Relaxed surfaces of Rh2Ni13O16 (R-3m)

Miller indices refer to the conventional cell with roughly a = 5.9 Å, c = 28.9 Å. A slab's termination, or an adsorbate's site, needn't be the most stable one. Unless it was free, the lattice is the bulk crystal's, which may come from another functional.

A (10-14) slab with NH3 added as an adsorbate (3 H, 1 N, 26 Ni, 32 O and 4 Rh atoms, net moment 4 μB), relaxed in r2SCAN+U with the first 15 atoms held:
66
Lattice="5.9445 0 0 0 11.8666 0 0 0 20.7759" pbc="T T F"
O 1.592 1.595 5.921
O 4.354 1.594 5.92
Ni 0.001 2.88 5.911
Rh 2.973 3.005 5.917
O 1.456 4.485 5.916
O 4.49 4.487 5.915
Ni 2.972 5.956 5.938
Ni 5.944 5.95 5.908
O 1.45 7.374 5.937
O 4.494 7.378 5.935
Rh 2.973 8.866 5.875
Ni -0.001 9.011 5.935
O 1.591 10.282 5.931
O 4.355 10.284 5.931
Ni 2.971 11.848 5.91
O 2.973 8.872 7.828
Ni 1.455 1.42 7.926
Ni 4.49 1.419 7.926
O 2.972 2.997 7.919
O 0 2.96 7.982
Ni 1.474 4.457 7.968
Ni 4.471 4.457 7.968
O 0.001 5.928 7.999
O 2.973 5.928 7.999
Ni 1.497 7.446 8.011
Ni 4.45 7.447 8.013
O 0.002 8.898 7.998
Ni 1.482 10.385 7.985
Ni 4.465 10.387 7.973
O 2.971 11.859 7.988
O 0.004 11.854 8.1
Rh 5.938 0.024 10.116
O 1.504 1.508 10.079
O 4.428 1.512 10.069
Ni 2.97 2.944 10.109
Ni 5.942 2.952 10.078
O 1.511 4.415 10.079
O 4.435 4.417 10.08
Rh 0.003 5.897 10.091
Ni 2.974 5.984 10.088
O 1.402 7.32 10.082
O 4.548 7.317 10.081
Ni 0.009 8.911 10.09
O 1.396 10.467 10.127
O 4.538 10.468 10.087
Ni 2.96 11.787 10.087
Ni 1.489 1.473 12.145
Ni 4.439 1.472 12.147
Ni 1.497 4.441 12.15
Ni 4.445 4.438 12.149
O 0.003 5.902 12.136
O 2.97 5.911 12.145
Ni 1.554 7.494 12.098
Ni 4.412 7.468 12.113
O 5.925 8.869 12.137
Ni 4.385 10.293 12.094
O 2.981 0.021 12.153
O 5.914 0.038 12.198
O 2.966 2.965 12.159
O 5.943 2.969 12.159
Ni 1.493 10.348 12.259
O 3.009 8.85 12.45
N 1.517 10.295 14.34
H 2.235 9.585 14.459
H 0.651 9.971 14.753
H 1.807 11.15 14.797

A (10-14) slab with NH3 added as an adsorbate (3 H, 1 N, 26 Ni, 32 O and 4 Rh atoms, net moment 4 μB), relaxed in r2SCAN+U with the first 16 atoms held:
66
Lattice="5.9445 0 0 0 11.8666 0 0 0 20.7759" pbc="T T F"
O 2.966 8.885 5.875
O 5.942 0 6.093
Ni 1.497 1.455 6.136
Ni 4.444 1.455 6.136
O 2.971 2.957 6.147
O 5.943 2.96 6.134
Ni 1.498 4.433 6.136
Ni 4.445 4.433 6.136
O 2.97 5.915 6.142
O 5.942 5.904 6.181
Ni 1.54 7.483 6.171
Ni 4.395 7.485 6.172
O 5.941 8.88 6.156
Ni 1.533 10.304 6.172
Ni 4.403 10.301 6.173
O 2.97 11.854 6.151
Rh 5.942 0.015 8.182
O 1.499 1.49 8.206
O 4.44 1.489 8.214
Ni 0.001 2.95 8.202
Ni 2.971 2.948 8.205
O 1.498 4.422 8.207
O 4.446 4.421 8.205
Rh 5.943 5.9 8.208
Ni 2.972 5.985 8.193
O 1.401 7.325 8.209
O 4.54 7.324 8.208
Ni 5.937 8.9 8.207
O 1.402 10.459 8.21
O 4.534 10.46 8.211
Ni 2.966 11.791 8.215
O 5.936 0.008 10.205
O 2.98 0.005 10.329
Ni 4.476 1.442 10.32
O 5.932 2.937 10.317
O 2.993 2.953 10.28
Ni 1.507 4.433 10.306
Ni 4.462 4.434 10.323
O 0.008 5.916 10.304
O 2.98 5.927 10.284
Ni 1.492 7.437 10.28
Ni 4.443 7.442 10.277
O 5.932 8.897 10.298
Ni 1.464 10.378 10.308
Ni 4.454 10.391 10.331
Ni 1.481 1.455 10.371
O 2.959 8.872 10.496
Ni 2.989 5.945 12.331
Ni 5.905 8.999 12.347
O 1.598 1.597 12.396
Ni 0.085 2.974 12.364
O 1.502 4.479 12.351
O 4.542 4.499 12.379
Ni 0.01 5.954 12.381
O 1.446 7.357 12.358
O 4.491 7.386 12.359
O 1.539 10.258 12.358
O 4.309 10.295 12.376
Ni 2.83 11.807 12.371
O 4.44 1.575 12.539
Rh 3.005 3.018 12.526
Rh 2.946 8.857 12.45
H 4.497 1.428 13.506
N 3.185 2.797 14.49
H 2.286 2.513 14.876
H 3.394 3.693 14.927

A (10-14) slab with NH3 added as an adsorbate (3 H, 1 N, 26 Ni, 32 O and 4 Rh atoms, net moment 4 μB), relaxed in r2SCAN+U with the first 16 atoms held:
66
Lattice="5.9445 0 0 0 11.8666 0 0 0 20.7759" pbc="T T F"
O 2.966 8.885 5.875
O 5.942 0 6.093
Ni 1.497 1.455 6.136
Ni 4.444 1.455 6.136
O 2.971 2.957 6.147
O 5.943 2.96 6.134
Ni 1.498 4.433 6.136
Ni 4.445 4.433 6.136
O 2.97 5.915 6.142
O 5.942 5.904 6.181
Ni 1.54 7.483 6.171
Ni 4.395 7.485 6.172
O 5.941 8.88 6.156
Ni 1.533 10.304 6.172
Ni 4.403 10.301 6.173
O 2.97 11.854 6.151
Rh 5.942 0.016 8.182
O 1.504 1.496 8.212
O 4.436 1.496 8.212
Ni 2.97 2.945 8.206
Ni 5.942 2.947 8.203
O 1.503 4.419 8.208
O 4.437 4.419 8.208
Rh 5.942 5.898 8.206
Ni 2.97 5.984 8.193
O 1.399 7.322 8.208
O 4.54 7.322 8.208
Ni 5.942 8.901 8.206
O 1.401 10.46 8.208
O 4.539 10.459 8.208
Ni 2.97 11.791 8.214
O 5.942 11.862 10.199
O 5.942 2.957 10.3
Ni 1.482 4.443 10.316
Ni 4.458 4.443 10.316
O 2.97 5.928 10.283
O 5.942 5.925 10.298
Ni 1.495 7.443 10.278
Ni 4.445 7.443 10.278
O 5.942 8.895 10.298
Ni 1.477 10.386 10.321
Ni 4.463 10.386 10.32
O 2.97 11.854 10.309
Ni 1.466 1.434 10.364
Ni 4.474 1.434 10.365
O 2.97 2.98 10.35
O 2.97 8.868 10.495
Ni 5.943 2.882 12.34
Ni 2.97 5.949 12.32
Ni 5.942 9.006 12.342
O 1.579 1.581 12.392
O 4.363 1.581 12.394
O 1.444 4.493 12.38
O 4.497 4.493 12.38
Ni 5.943 5.946 12.366
O 1.445 7.371 12.364
O 4.494 7.371 12.364
Rh 2.97 8.861 12.45
O 1.587 10.279 12.374
O 4.352 10.279 12.373
Ni 2.97 11.844 12.359
Rh 2.971 3.001 12.456
N 2.98 2.81 14.488
H 3.795 2.242 14.713
H 2.147 2.281 14.734
H 3.008 3.673 15.018

A (10-14) slab (26 Ni, 32 O and 4 Rh atoms, net moment 4 μB), relaxed in r2SCAN+U with the first 16 atoms held:
62
Lattice="5.9445 0 0 0 11.8666 0 0 0 20.7759" pbc="T T F"
O 2.966 8.885 5.875
O 5.942 0 6.093
Ni 1.497 1.455 6.136
Ni 4.444 1.455 6.136
O 2.971 2.957 6.147
O 5.943 2.96 6.134
Ni 1.498 4.433 6.136
Ni 4.445 4.433 6.136
O 2.97 5.915 6.142
O 5.942 5.904 6.181
Ni 1.54 7.483 6.171
Ni 4.395 7.485 6.172
O 5.941 8.88 6.156
Ni 1.533 10.304 6.172
Ni 4.403 10.301 6.173
O 2.97 11.854 6.151
Rh 5.942 0.017 8.182
O 1.51 1.502 8.214
O 4.43 1.502 8.213
Ni 2.97 2.941 8.185
Ni 5.942 2.948 8.21
O 1.51 4.411 8.211
O 4.43 4.411 8.211
Rh 5.942 5.896 8.207
Ni 2.97 5.985 8.198
O 1.397 7.319 8.207
O 4.542 7.319 8.207
Ni 5.942 8.9 8.21
O 1.399 10.462 8.206
O 4.54 10.462 8.205
Ni 2.97 11.789 8.219
O 5.942 11.857 10.196
O 5.942 2.956 10.307
Ni 1.473 4.454 10.325
Ni 4.467 4.454 10.325
O 2.97 5.926 10.286
O 5.942 5.927 10.295
Ni 1.495 7.444 10.284
Ni 4.445 7.444 10.284
O 5.942 8.896 10.296
Ni 1.479 10.382 10.326
Ni 4.46 10.382 10.326
O 2.97 11.859 10.31
Ni 1.455 1.422 10.371
Ni 4.485 1.422 10.37
O 2.97 2.995 10.404
O 2.97 8.868 10.495
Ni 2.97 5.951 12.339
O 1.587 1.59 12.376
O 4.352 1.591 12.376
Ni 5.942 2.879 12.374
Rh 2.97 3.004 12.411
O 1.447 4.492 12.376
O 4.493 4.492 12.376
Ni 5.942 5.945 12.378
O 1.443 7.371 12.358
O 4.496 7.371 12.358
Ni 5.942 9.009 12.351
O 1.588 10.281 12.366
O 4.351 10.281 12.366
Ni 2.97 11.852 12.382
Rh 2.97 8.863 12.451
